Relaxed structures from a DFT study of gaseous Mo(O2CH)3; name: tris(formato)molybdenum

They can include metastable forms and fragments. An ion may have rearranged or come apart. Learned potentials proposed many of the starting structures.

The neutral form of Mo(O2CH)3 (3 C, 3 H, 1 Mo and 6 O atoms, quartet), relaxed in ωB97X-D3(BJ):
13
pbc="F F F"
Mo 0.001 0 -0.001
O -0.372 0.037 -2.109
C -0.105 -1.2 -2.176
O 0.217 -1.815 -1.115
H -0.152 -1.733 -3.142
O 0.08 2.05 0.61
C 1.273 2.128 0.188
O 1.805 1.102 -0.333
H 1.838 3.073 0.272
O -1.778 -0.797 0.885
C -1.168 -0.928 1.988
O 0.049 -0.58 2.06
H -1.687 -1.339 2.872

The cation of Mo(O2CH)3 (3 C, 3 H, 1 Mo and 6 O atoms, charge +1, triplet), relaxed in ωB97X-D3(BJ):
13
pbc="F F F"
Mo -0.139 -0.239 -0.014
O -0.578 -0.012 -2.073
C 0.077 -1.06 -2.296
O 0.601 -1.62 -1.246
H 0.217 -1.494 -3.3
O -0.149 1.779 0.379
C 1.099 1.865 0.142
O 1.652 0.768 -0.184
H 1.652 2.815 0.213
O -1.793 -0.414 1.087
C -1.124 -0.716 2.159
O 0.125 -0.75 2.021
H -1.64 -0.922 3.112

The anion of Mo(O2CH)3 (3 C, 3 H, 1 Mo and 6 O atoms, charge -1, quintet), relaxed in ωB97X-D3(BJ):
13
pbc="F F F"
Mo -0.038 -0.162 -0.294
O -0.308 -2.063 -1.46
C -0.304 -1.399 -2.533
O -0.174 -0.144 -2.536
H -0.419 -1.934 -3.501
O 0.193 1.854 0.265
C 1.405 2.282 0.269
O 2.412 1.641 -0.026
H 1.501 3.354 0.577
O -2.202 -0.667 1.813
C -1.094 -0.856 2.313
O 0.044 -0.749 1.726
H -1.016 -1.159 3.388
